Relaxed structures from a DFT study of Si on C's site at the Si core of the Lomer edge dislocation in SiC (F-43m)

They can include metastable forms and reference structures, such as a clean host or a free molecule. Learned potentials proposed many of the starting structures, and made any amorphous part.

The defect in the dipole's cell (C279Si281, charge +1, net moment 1 μB), relaxed in r2SCAN:
560
Lattice="15.3561 -15.482 -1.5404 15.3562 15.482 1.5401 0 0 12.3218" pbc="T T T"
Si 15.299 -13.824 0
C 13.909 -12.652 0
C 16.956 -12.726 0
Si 15.743 -9.396 0.001
Si 18.82 -9.438 0.002
Si 12.735 -9.318 0
Si 9.728 -9.206 0
C 14.275 -8.263 0
C 17.311 -8.303 0.001
C 20.422 -8.337 0.006
C 8.187 -8.193 0
C 11.269 -8.205 0
Si 6.648 -5.162 0
Si 9.726 -5.162 0
Si 12.738 -5.073 0
Si 15.738 -4.994 0.001
Si 18.823 -4.946 0.001
Si 21.967 -4.872 0.001
Si 25.12 -4.872 0.001
C 8.187 -4.175 0
C 5.176 -4.059 0
C 11.198 -4.059 0
C 14.173 -3.914 0.002
C 17.221 -3.863 0.001
C 20.342 -3.789 0.001
C 26.745 -3.789 0.001
C 23.544 -3.689 0
Si 7.021 -1.04 0.003
Si 9.353 -1.04 0.003
Si 4.12 -0.718 0.017
Si 12.254 -0.718 0.017
Si 1.098 -0.594 0.001
Si 15.277 -0.594 0.001
Si 18.368 -0.518 0
Si 28.719 -0.518 0
Si 21.555 -0.363 0
Si 25.532 -0.363 0
C 5.792 0.31 0.031
C 10.582 0.31 0.031
C 15.059 -14.909 1.54
Si 14.069 -11.564 1.54
Si 17.115 -11.633 1.54
C 18.757 -10.56 1.54
C 15.661 -10.489 1.54
C 12.676 -10.373 1.54
Si 8.187 -7.182 1.54
Si 11.272 -7.186 1.54
Si 14.287 -7.196 1.541
Si 17.325 -7.192 1.541
Si 20.43 -7.191 1.545
Si 23.543 -7.192 1.544
C 6.641 -6.174 1.54
C 9.734 -6.174 1.54
C 12.778 -6.118 1.54
C 15.79 -6.085 1.541
C 18.866 -6.071 1.542
C 21.988 -6.029 1.542
Si 8.187 -3.177 1.542
Si 5.245 -3.022 1.542
Si 11.13 -3.022 1.542
Si 14.058 -2.837 1.546
Si 17.106 -2.762 1.541
Si 20.261 -2.664 1.541
Si 26.827 -2.664 1.541
Si 23.544 -2.532 1.54
C 6.77 -2.051 1.541
C 9.605 -2.051 1.541
C 15.477 -1.678 1.542
C 18.567 -1.613 1.541
C 28.52 -1.613 1.541
C 21.775 -1.479 1.54
C 25.312 -1.479 1.54
Si 6.175 1.413 1.536
Si 10.2 1.413 1.536
Si 3.02 1.586 1.539
Si 13.355 1.586 1.539
Si 16.431 1.657 1.54
Si 19.445 1.758 1.54
Si 27.642 1.758 1.54
Si 22.256 2.087 1.54
Si 24.831 2.087 1.54
C 8.187 2.402 1.54
C 4.76 2.655 1.539
C 11.614 2.655 1.54
C 14.774 2.756 1.54
C 17.822 2.83 1.54
C 20.703 3.05 1.54
C 26.384 3.05 1.54
C 23.544 3.324 1.54
Si 12.911 6.044 1.542
Si 15.988 6.086 1.541
Si 18.996 6.164 1.54
Si 22.003 6.276 1.54
C 8.187 7.124 1.544
C 11.309 7.145 1.546
C 14.42 7.178 1.541
C 17.456 7.219 1.541
C 20.461 7.277 1.54
Si 18.993 10.408 1.54
Si 12.908 10.536 1.541
Si 15.993 10.488 1.541
C 14.51 11.619 1.541
C 17.557 11.568 1.542
C 3.906 -1.782 1.552
C 12.469 -1.781 1.552
Si 6.604 5.985 1.558
Si 9.77 5.985 1.558
Si 15.306 -13.823 3.08
C 13.912 -12.652 3.08
C 16.963 -12.726 3.08
Si 15.745 -9.397 3.08
Si 18.824 -9.44 3.08
Si 12.736 -9.319 3.08
Si 9.728 -9.206 3.08
C 14.276 -8.264 3.08
C 17.314 -8.305 3.08
C 20.43 -8.349 3.08
C 8.187 -8.193 3.08
C 11.27 -8.206 3.08
Si 6.649 -5.163 3.081
Si 9.726 -5.163 3.081
Si 12.737 -5.075 3.081
Si 15.737 -4.994 3.082
Si 18.821 -4.944 3.081
Si 21.966 -4.87 3.081
Si 25.121 -4.871 3.081
C 8.187 -4.176 3.082
C 5.176 -4.061 3.082
C 11.198 -4.061 3.082
C 14.173 -3.915 3.084
C 17.219 -3.862 3.081
C 20.341 -3.788 3.081
C 26.746 -3.788 3.081
C 23.544 -3.688 3.081
Si 7.035 -1.042 3.08
Si 9.339 -1.042 3.08
Si 4.16 -0.691 3.083
Si 12.215 -0.691 3.083
Si 1.112 -0.59 3.081
Si 15.263 -0.59 3.081
Si 18.362 -0.517 3.08
Si 28.725 -0.517 3.08
Si 21.553 -0.362 3.08
Si 25.534 -0.362 3.08
C 5.885 0.37 3.083
C 10.489 0.37 3.083
C 2.789 0.509 3.081
C 13.586 0.509 3.081
C 16.671 0.573 3.081
C 19.765 0.673 3.081
C 27.322 0.673 3.08
C 22.726 1.07 3.08
C 24.361 1.07 3.08
Si 8.187 3.604 3.097
Si 4.897 3.762 3.082
Si 11.478 3.762 3.082
Si 14.615 3.849 3.08
Si 17.662 3.918 3.081
Si 20.611 4.101 3.08
Si 26.476 4.101 3.08
Si 23.544 4.289 3.08
C 6.593 4.79 3.079
C 9.782 4.79 3.079
C 12.974 4.922 3.08
C 16.069 4.993 3.081
C 19.055 5.109 3.08
C 22.014 5.271 3.08
C 25.073 5.271 3.08
Si 11.301 8.291 3.085
Si 14.406 8.29 3.082
Si 17.444 8.286 3.081
Si 20.459 8.296 3.081
C 12.865 9.411 3.083
C 15.94 9.397 3.082
C 18.953 9.364 3.081
C 9.743 9.453 3.082
Si 17.673 12.645 3.086
Si 14.625 12.72 3.081
C 16.254 13.804 3.082
C 15.059 -14.909 4.621
Si 14.069 -11.564 4.621
Si 17.115 -11.633 4.621
C 18.757 -10.56 4.621
C 15.661 -10.489 4.621
C 12.676 -10.373 4.621
Si 8.187 -7.183 4.621
Si 11.272 -7.187 4.621
Si 14.287 -7.197 4.62
Si 17.325 -7.193 4.62
Si 20.43 -7.191 4.616
Si 23.543 -7.192 4.617
C 6.641 -6.176 4.621
C 9.734 -6.176 4.621
C 12.778 -6.12 4.621
C 15.791 -6.087 4.62
C 18.866 -6.071 4.619
C 21.988 -6.03 4.619
Si 8.187 -3.175 4.621
Si 5.248 -3.02 4.621
Si 11.126 -3.02 4.621
Si 14.05 -2.83 4.621
Si 17.102 -2.761 4.621
Si 20.259 -2.664 4.621
Si 26.828 -2.664 4.621
Si 23.544 -2.532 4.621
C 6.769 -2.048 4.621
C 9.605 -2.048 4.621
C 3.922 -1.767 4.621
C 12.453 -1.767 4.621
C 15.471 -1.675 4.621
C 18.564 -1.613 4.621
C 28.524 -1.613 4.621
C 21.774 -1.479 4.621
C 25.313 -1.479 4.621
Si 6.215 1.429 4.621
Si 10.159 1.428 4.621
Si 3.035 1.592 4.621
Si 13.339 1.592 4.621
Si 16.425 1.659 4.621
Si 19.443 1.758 4.621
Si 27.644 1.758 4.621
Si 22.255 2.087 4.621
Si 24.832 2.087 4.621
C 8.187 2.402 4.621
C 4.774 2.655 4.621
C 11.601 2.655 4.621
C 14.767 2.755 4.621
C 17.818 2.829 4.621
C 20.702 3.05 4.621
C 26.385 3.05 4.621
C 23.544 3.324 4.621
Si 6.618 5.96 4.621
Si 9.756 5.96 4.621
Si 12.907 6.041 4.621
Si 15.986 6.085 4.621
Si 18.995 6.163 4.62
Si 22.003 6.276 4.62
C 8.187 7.116 4.621
C 11.301 7.133 4.621
C 14.417 7.176 4.621
C 17.455 7.217 4.62
C 20.461 7.276 4.62
Si 18.994 10.407 4.622
Si 12.91 10.538 4.621
Si 15.993 10.488 4.622
C 14.512 11.62 4.622
C 17.558 11.566 4.624
Si 8.187 3.603 6.145
Si 15.299 -13.824 6.161
C 13.909 -12.652 6.161
C 16.956 -12.726 6.161
Si 15.743 -9.396 6.16
Si 18.82 -9.438 6.159
Si 12.735 -9.318 6.161
Si 9.728 -9.206 6.161
C 14.275 -8.264 6.161
C 17.311 -8.304 6.16
C 20.422 -8.338 6.155
C 8.187 -8.193 6.161
C 11.269 -8.206 6.161
Si 6.649 -5.163 6.16
Si 9.726 -5.163 6.16
Si 12.737 -5.075 6.16
Si 15.738 -4.994 6.159
Si 18.822 -4.945 6.16
Si 21.967 -4.872 6.16
Si 25.121 -4.872 6.16
C 8.187 -4.176 6.16
C 5.176 -4.061 6.16
C 11.198 -4.061 6.16
C 14.173 -3.916 6.157
C 17.219 -3.863 6.16
C 20.341 -3.789 6.16
C 26.746 -3.789 6.16
C 23.544 -3.689 6.16
Si 7.035 -1.042 6.161
Si 9.339 -1.042 6.161
Si 4.16 -0.691 6.159
Si 12.215 -0.691 6.159
Si 1.112 -0.59 6.161
Si 15.263 -0.59 6.161
Si 18.362 -0.517 6.161
Si 28.725 -0.517 6.161
Si 21.553 -0.362 6.161
Si 25.534 -0.363 6.161
C 5.885 0.37 6.159
C 10.489 0.37 6.159
C 2.789 0.509 6.161
C 13.586 0.509 6.16
C 16.671 0.573 6.161
C 19.765 0.673 6.161
C 27.322 0.673 6.161
C 22.726 1.07 6.161
C 24.361 1.07 6.161
Si 4.897 3.762 6.16
Si 11.478 3.762 6.16
Si 14.615 3.849 6.161
Si 17.662 3.918 6.161
Si 20.611 4.101 6.161
Si 26.476 4.101 6.161
Si 23.544 4.289 6.161
C 6.593 4.79 6.162
C 9.782 4.79 6.162
C 12.974 4.922 6.161
C 16.069 4.993 6.161
C 19.055 5.109 6.161
C 22.014 5.271 6.161
C 25.073 5.271 6.161
Si 11.301 8.291 6.157
Si 14.406 8.289 6.16
Si 17.444 8.285 6.161
Si 20.459 8.295 6.161
C 12.865 9.41 6.159
C 15.94 9.395 6.161
C 18.953 9.362 6.161
C 9.743 9.452 6.159
Si 14.629 12.721 6.161
Si 17.681 12.652 6.161
C 16.26 13.807 6.161
C 15.047 -14.911 7.701
Si 14.065 -11.564 7.701
Si 17.106 -11.633 7.701
C 18.751 -10.557 7.701
C 15.657 -10.487 7.701
C 12.673 -10.372 7.701
Si 8.187 -7.182 7.701
Si 11.272 -7.186 7.701
Si 14.287 -7.196 7.701
Si 17.324 -7.192 7.7
Si 20.43 -7.191 7.699
Si 23.543 -7.19 7.698
C 6.641 -6.174 7.701
C 9.734 -6.174 7.701
C 12.778 -6.118 7.701
C 15.79 -6.085 7.7
C 18.866 -6.072 7.7
C 21.987 -6.029 7.7
Si 8.187 -3.177 7.7
Si 5.245 -3.022 7.7
Si 11.13 -3.022 7.7
Si 14.058 -2.837 7.695
Si 17.106 -2.762 7.7
Si 20.261 -2.664 7.701
Si 26.826 -2.665 7.701
Si 23.544 -2.532 7.701
C 6.77 -2.051 7.7
C 9.605 -2.051 7.7
C 3.906 -1.782 7.689
C 12.469 -1.782 7.689
C 15.477 -1.679 7.699
C 18.567 -1.614 7.701
C 28.52 -1.614 7.701
C 21.775 -1.479 7.701
C 25.312 -1.479 7.701
Si 6.175 1.413 7.705
Si 10.2 1.413 7.706
Si 3.02 1.586 7.703
Si 13.355 1.586 7.703
Si 16.431 1.657 7.702
Si 19.445 1.758 7.701
Si 27.642 1.758 7.701
Si 22.256 2.087 7.701
Si 24.831 2.087 7.701
C 8.187 2.402 7.702
C 4.76 2.655 7.702
C 11.614 2.655 7.702
C 14.774 2.756 7.702
C 17.822 2.83 7.701
C 20.703 3.05 7.701
C 26.384 3.05 7.701
C 23.544 3.324 7.701
Si 6.604 5.985 7.684
Si 9.77 5.985 7.684
Si 12.91 6.043 7.699
Si 15.988 6.086 7.701
Si 18.996 6.163 7.701
Si 22.003 6.276 7.701
C 8.187 7.124 7.697
C 11.309 7.144 7.695
C 14.419 7.178 7.701
C 17.456 7.218 7.701
C 20.461 7.276 7.701
Si 18.994 10.407 7.7
Si 12.909 10.536 7.7
Si 15.993 10.487 7.699
C 14.511 11.619 7.7
C 17.558 11.566 7.698
Si 8.187 3.765 9.11
Si 15.286 -13.825 9.241
C 13.9 -12.652 9.241
C 16.93 -12.726 9.241
Si 15.742 -9.396 9.241
Si 18.82 -9.438 9.241
Si 12.734 -9.318 9.241
Si 9.728 -9.206 9.242
C 14.274 -8.263 9.241
C 17.311 -8.303 9.241
C 20.424 -8.341 9.241
C 8.187 -8.192 9.242
C 11.269 -8.205 9.241
Si 6.648 -5.162 9.242
Si 9.726 -5.162 9.242
Si 12.738 -5.074 9.241
Si 15.738 -4.994 9.241
Si 18.823 -4.946 9.241
Si 21.967 -4.872 9.241
Si 25.12 -4.872 9.241
C 8.187 -4.175 9.242
C 5.176 -4.059 9.242
C 11.198 -4.059 9.242
C 14.173 -3.914 9.24
C 17.221 -3.863 9.241
C 20.342 -3.789 9.241
C 26.745 -3.79 9.241
C 23.544 -3.69 9.241
Si 7.021 -1.04 9.239
Si 9.353 -1.04 9.239
Si 4.12 -0.718 9.225
Si 12.254 -0.718 9.225
Si 1.098 -0.594 9.241
Si 15.277 -0.594 9.241
Si 18.368 -0.518 9.241
Si 28.719 -0.518 9.241
Si 21.555 -0.363 9.241
Si 25.532 -0.363 9.241
C 5.792 0.31 9.211
C 10.582 0.31 9.211
C 2.762 0.499 9.24
C 13.613 0.499 9.24
C 16.684 0.571 9.241
C 19.771 0.672 9.241
C 27.317 0.672 9.241
C 22.727 1.07 9.241
C 24.36 1.07 9.241
Si 4.878 3.756 9.239
Si 11.497 3.756 9.239
Si 14.625 3.848 9.242
Si 17.666 3.918 9.241
Si 20.612 4.101 9.241
Si 26.475 4.101 9.241
Si 23.544 4.289 9.241
C 6.57 4.829 9.227
C 9.804 4.829 9.227
C 12.98 4.925 9.241
C 16.074 4.994 9.241
C 19.057 5.11 9.241
C 22.014 5.272 9.241
C 25.073 5.272 9.241
Si 11.301 8.291 9.239
Si 14.407 8.29 9.241
Si 17.444 8.286 9.241
Si 20.459 8.296 9.241
C 12.865 9.41 9.241
C 15.941 9.397 9.24
C 18.953 9.364 9.241
C 9.743 9.453 9.24
Si 17.673 12.645 9.236
Si 14.625 12.72 9.241
C 16.254 13.804 9.24
C 15.047 -14.911 10.782
Si 14.065 -11.564 10.782
Si 17.106 -11.633 10.781
C 18.751 -10.557 10.782
C 15.657 -10.487 10.782
C 12.673 -10.372 10.782
Si 8.187 -7.182 10.782
Si 11.272 -7.186 10.782
Si 14.287 -7.196 10.782
Si 17.324 -7.192 10.782
Si 20.43 -7.191 10.783
Si 23.543 -7.19 10.784
C 6.64 -6.174 10.782
C 9.734 -6.174 10.782
C 12.778 -6.118 10.782
C 15.79 -6.084 10.782
C 18.866 -6.072 10.782
C 21.988 -6.029 10.782
Si 8.187 -3.175 10.782
Si 5.245 -3.019 10.782
Si 11.13 -3.019 10.782
Si 14.059 -2.836 10.782
Si 17.108 -2.763 10.782
Si 20.262 -2.665 10.782
Si 26.826 -2.665 10.782
Si 23.544 -2.532 10.782
C 6.771 -2.045 10.782
C 9.603 -2.045 10.782
C 3.905 -1.778 10.782
C 12.469 -1.778 10.782
C 15.481 -1.68 10.782
C 18.569 -1.614 10.782
C 28.518 -1.614 10.781
C 21.776 -1.479 10.782
C 25.311 -1.48 10.782
Si 5.976 1.302 10.782
Si 10.399 1.301 10.782
Si 2.98 1.583 10.782
Si 13.395 1.583 10.782
Si 16.445 1.657 10.782
Si 19.45 1.758 10.782
Si 27.637 1.758 10.781
Si 8.188 2.144 10.782
Si 22.257 2.087 10.782
Si 24.83 2.087 10.782
C 4.69 2.647 10.782
C 11.685 2.646 10.782
C 14.8 2.756 10.782
C 17.831 2.83 10.782
C 20.706 3.051 10.782
C 26.381 3.051 10.782
C 23.544 3.325 10.782
Si 6.612 5.985 10.782
Si 9.762 5.985 10.782
Si 12.911 6.044 10.782
Si 15.989 6.086 10.782
Si 18.996 6.164 10.782
Si 22.003 6.276 10.782
C 8.187 7.126 10.782
C 11.306 7.141 10.782
C 14.42 7.178 10.782
C 17.456 7.219 10.782
C 20.462 7.277 10.782
Si 18.993 10.408 10.782
Si 12.908 10.536 10.781
Si 15.993 10.488 10.781
C 14.51 11.619 10.781
C 17.557 11.567 10.78
C 2.762 0.499 12.323
C 13.613 0.499 12.323
C 16.684 0.571 12.322
C 19.771 0.672 12.322
C 27.317 0.672 12.322
C 22.727 1.07 12.322
C 24.36 1.07 12.322
Si 4.878 3.756 12.324
Si 11.497 3.756 12.324
Si 14.625 3.848 12.322
Si 17.666 3.918 12.322
Si 20.612 4.101 12.322
Si 26.475 4.102 12.322
Si 23.544 4.289 12.322
C 6.57 4.829 12.336
C 9.804 4.829 12.337
C 12.98 4.925 12.322
C 16.074 4.995 12.322
C 19.057 5.11 12.322
C 22.014 5.272 12.322
C 25.073 5.272 12.322
Si 11.3 8.291 12.324
Si 14.407 8.29 12.322
Si 17.444 8.286 12.322
Si 20.459 8.296 12.322
C 12.865 9.41 12.322
C 15.941 9.397 12.322
C 18.952 9.364 12.322
C 9.743 9.453 12.323
Si 17.672 12.646 12.322
Si 14.623 12.719 12.322
C 16.25 13.802 12.322
Si 8.187 3.766 12.454
